Relaxed structures: Fm-3m Au(111) on Fm-3m ScB12(111)

13 cells of Au(111) on 4 of ScB12(111), with [4-1-3] along [10-1]; the film is strained by −0.2% and −0.2% in the plane and +0.3% along its normal. The learned potential PET-MAD placed the film on the substrate, for up to three pairs of terminations. DFT then relaxed up to 6 Å on each side of the interface, with the rest of the substrate held and the rest of the film rigid, and the same atoms of each slab alone.

The strained slab of Fm-3m Au(111) alone (Au65), relaxed in r2SCAN+rVV10:
65
Lattice="10.4628 0 0 -5.2314 9.061 0 0 0 23.04" pbc="T T F"
Au 8.818 0.502 6.764
Au 1.172 1.199 6.764
Au 3.989 1.896 6.763
Au 6.806 2.593 6.764
Au -0.84 3.29 6.763
Au 1.977 3.987 6.763
Au 4.793 4.684 6.764
Au -2.853 5.381 6.764
Au -0.035 6.078 6.763
Au 2.781 6.775 6.764
Au 5.598 7.472 6.764
Au -2.047 8.169 6.764
Au 0.77 8.866 6.764
Au 4.383 0.256 9.169
Au 7.2 0.953 9.169
Au -0.446 1.65 9.169
Au 2.371 2.347 9.169
Au 5.188 3.044 9.169
Au 8.005 3.741 9.169
Au 0.359 4.438 9.169
Au 3.176 5.135 9.169
Au 5.993 5.832 9.169
Au -1.653 6.529 9.169
Au 1.164 7.226 9.169
Au 3.981 7.923 9.169
Au -3.665 8.62 9.169
Au 2.78 0.684 11.526
Au 5.597 1.381 11.526
Au 8.414 2.078 11.526
Au 0.768 2.775 11.526
Au 3.585 3.472 11.526
Au 6.402 4.169 11.526
Au -1.244 4.866 11.526
Au 1.573 5.563 11.526
Au 4.39 6.26 11.526
Au -3.256 6.957 11.526
Au -0.439 7.654 11.526
Au 2.378 8.351 11.526
Au 5.194 9.048 11.526
Au 8.821 0.45 13.904
Au 1.176 1.147 13.904
Au 3.992 1.844 13.904
Au 6.809 2.541 13.904
Au -0.837 3.238 13.904
Au 1.98 3.935 13.904
Au 4.797 4.632 13.904
Au -2.849 5.329 13.904
Au -0.032 6.026 13.904
Au 2.785 6.723 13.904
Au 5.602 7.42 13.904
Au -2.044 8.117 13.904
Au 0.773 8.814 13.904
Au 4.395 0.219 16.341
Au 7.212 0.916 16.341
Au -0.434 1.613 16.341
Au 2.383 2.31 16.341
Au 5.2 3.007 16.341
Au 8.017 3.704 16.341
Au 0.371 4.401 16.341
Au 3.188 5.098 16.341
Au 6.005 5.795 16.341
Au -1.641 6.492 16.341
Au 1.176 7.189 16.341
Au 3.993 7.886 16.341
Au -3.653 8.583 16.341

The interface (Au65B144Sc12), relaxed in r2SCAN+rVV10:
221
Lattice="10.4628 0 0 -5.2314 9.061 0 0 0 35.84" pbc="T T F"
B 2.627 0.598 6.538
B 7.858 0.598 6.538
B 1.822 1.978 6.544
B 3.417 1.983 6.535
B 7.053 1.978 6.544
B 8.648 1.983 6.535
B 0.011 5.128 6.538
B 5.243 5.128 6.538
B -0.794 6.508 6.544
B 0.801 6.514 6.535
B 4.437 6.508 6.544
B 6.032 6.514 6.535
Sc 5.225 -0.001 7.269
Sc 10.456 -0.001 7.269
Sc 2.609 4.53 7.269
Sc 7.841 4.53 7.269
B -0.865 2.529 7.768
B 0.863 2.526 7.767
B 4.366 2.529 7.768
B 6.094 2.526 7.767
B 0.004 4.023 7.761
B 5.236 4.023 7.761
B -3.481 7.059 7.768
B -1.753 7.056 7.767
B 1.75 7.059 7.768
B 3.478 7.056 7.767
B -2.611 8.554 7.761
B 2.62 8.554 7.761
B 1.728 0.02 9.213
B 3.502 0.02 9.216
B 6.959 0.02 9.213
B 8.734 0.02 9.216
B 0.881 1.483 9.215
B 4.346 1.485 9.215
B 6.112 1.483 9.215
B 9.577 1.485 9.215
B 1.77 3.015 9.225
B 3.46 3.016 9.224
B 7.001 3.015 9.225
B 8.691 3.016 9.224
B -0.888 4.551 9.213
B 0.887 4.551 9.216
B 4.344 4.551 9.213
B 6.118 4.551 9.216
B -1.735 6.014 9.215
B 1.73 6.015 9.215
B 3.497 6.014 9.215
B 6.962 6.015 9.215
B -0.846 7.545 9.225
B 0.844 7.547 9.224
B 4.386 7.545 9.225
B 6.075 7.547 9.224
B 0.001 2 10.658
B 5.232 2 10.658
B -0.883 3.532 10.659
B 0.882 3.534 10.661
B 4.348 3.532 10.659
B 6.114 3.534 10.661
B -2.615 6.531 10.658
B 2.617 6.531 10.658
B -3.499 8.062 10.659
B -1.733 8.064 10.661
B 1.733 8.062 10.659
B 3.498 8.064 10.661
Sc 2.616 1.51 11.338
Sc 7.847 1.51 11.338
Sc 0 6.041 11.338
Sc 5.231 6.041 11.338
B 0 1.023 12.027
B 5.231 1.023 12.027
B -1.73 4.019 12.027
B 1.73 4.019 12.027
B 3.502 4.019 12.027
B 6.961 4.019 12.027
B -2.616 5.554 12.027
B 2.616 5.554 12.027
B -4.345 8.55 12.027
B -0.886 8.55 12.027
B 0.886 8.55 12.027
B 4.345 8.55 12.027
B 1.772 0 13.474
B 3.459 0 13.474
B 7.003 0 13.474
B 8.691 0 13.474
B -0.886 1.535 13.474
B 0.886 1.535 13.474
B 4.345 1.535 13.474
B 6.117 1.535 13.474
B -1.73 2.996 13.474
B 1.73 2.996 13.474
B 3.502 2.996 13.474
B 6.961 2.996 13.474
B -0.844 4.531 13.474
B 0.844 4.531 13.474
B 4.388 4.531 13.474
B 6.075 4.531 13.474
B -3.502 6.065 13.474
B -1.73 6.065 13.474
B 1.73 6.065 13.474
B 3.502 6.065 13.474
B -4.345 7.526 13.474
B -0.886 7.526 13.474
B 0.886 7.526 13.474
B 4.345 7.526 13.474
B 6.121 0.387 14.911
B 4.306 0.454 14.935
B 9.607 0.549 14.924
B 0.894 0.633 14.943
B 2.738 3.578 14.908
B -1.706 4.9 14.942
B 6.925 4.975 14.943
B 1.761 5.122 14.943
B 3.509 5.173 14.944
B -0.112 7.967 14.944
B 5.362 8.081 14.916
B 7.758 3.43 14.959
Sc -0.023 2.974 15.479
Sc 5.248 2.998 15.467
Sc -2.628 7.592 15.469
Sc 2.624 7.573 15.457
B 7.106 0.798 16.243
B 2.886 2.525 16.241
B 3.35 0.828 16.324
B 8.828 1.194 16.309
B 1.673 1.312 16.337
B -0.694 5.269 16.316
B 5.93 5.281 16.334
B 0.99 5.821 16.35
B 5.524 7.02 16.265
B 7.578 2.448 16.375
B 4.27 5.84 16.354
B -0.331 6.968 16.353
B 1.707 2.952 17.403
B 0.795 4.439 17.403
B -3.453 6.129 17.44
B 4.294 7.468 17.388
B 3.428 8.926 17.433
B 1.94 0.029 17.493
B 4.431 1.619 17.51
B 6.161 1.554 17.455
B 4.517 4.541 17.531
B -1.717 6.125 17.457
B 0.955 7.379 17.472
B 8.789 2.853 17.667
B 3.611 3.131 17.701
B -0.943 4.366 17.746
B -4.213 7.681 17.654
B 1.727 8.884 17.667
B 3.688 0.051 17.841
B -0.768 1.385 17.788
B 3.446 5.972 17.844
B 0.894 1.434 17.888
B 7.044 3.063 17.924
B 6.242 4.545 17.892
B 1.749 5.879 17.924
B -0.835 7.629 17.861
Au 6.952 1.34 19.595
Au 2.276 2.803 19.623
Au 0.287 4.769 19.625
Au 6.067 6.344 19.583
Au 3.922 8.268 19.634
Au 1.521 0.051 19.739
Au 1.015 7.651 19.724
Au 4.229 0.829 19.849
Au 5.039 3.695 19.825
Au -1.632 6.801 19.768
Au -0.694 1.976 19.918
Au 7.914 4.07 19.886
Au 3.055 5.605 19.973
Au 2.251 8.848 22.01
Au -0.135 0.435 22.145
Au 5.487 1.918 22.126
Au 0.636 3.267 22.081
Au 6.269 4.73 22.149
Au -1.356 5.324 22.147
Au 4.309 6.798 22.141
Au -3.329 7.456 22.059
Au -0.554 8.179 22.12
Au 2.631 1.2 22.164
Au 8.259 2.522 22.211
Au 3.422 3.937 22.17
Au 1.398 6.066 22.157
Au 5.859 0.246 24.501
Au 8.676 0.943 24.501
Au 1.03 1.64 24.501
Au 3.847 2.337 24.501
Au 6.664 3.034 24.501
Au -0.982 3.731 24.501
Au 1.835 4.428 24.501
Au 4.652 5.125 24.501
Au -2.994 5.822 24.501
Au -0.177 6.519 24.501
Au 2.64 7.216 24.501
Au 5.457 7.913 24.501
Au -2.189 8.61 24.501
Au 1.438 0.012 26.879
Au 4.255 0.709 26.879
Au 7.072 1.406 26.879
Au -0.574 2.103 26.879
Au 2.243 2.8 26.879
Au 5.06 3.497 26.879
Au 7.877 4.194 26.879
Au 0.231 4.891 26.879
Au 3.048 5.588 26.879
Au 5.865 6.285 26.879
Au -1.781 6.982 26.879
Au 1.035 7.679 26.879
Au 3.852 8.376 26.879
Au -0.171 0.478 29.316
Au 2.646 1.175 29.316
Au 5.463 1.872 29.316
Au 8.28 2.569 29.316
Au 0.634 3.266 29.316
Au 3.451 3.963 29.316
Au 6.268 4.66 29.316
Au -1.378 5.357 29.316
Au 1.438 6.054 29.316
Au 4.255 6.751 29.316
Au -3.391 7.448 29.316
Au -0.574 8.145 29.316
Au 2.243 8.842 29.316
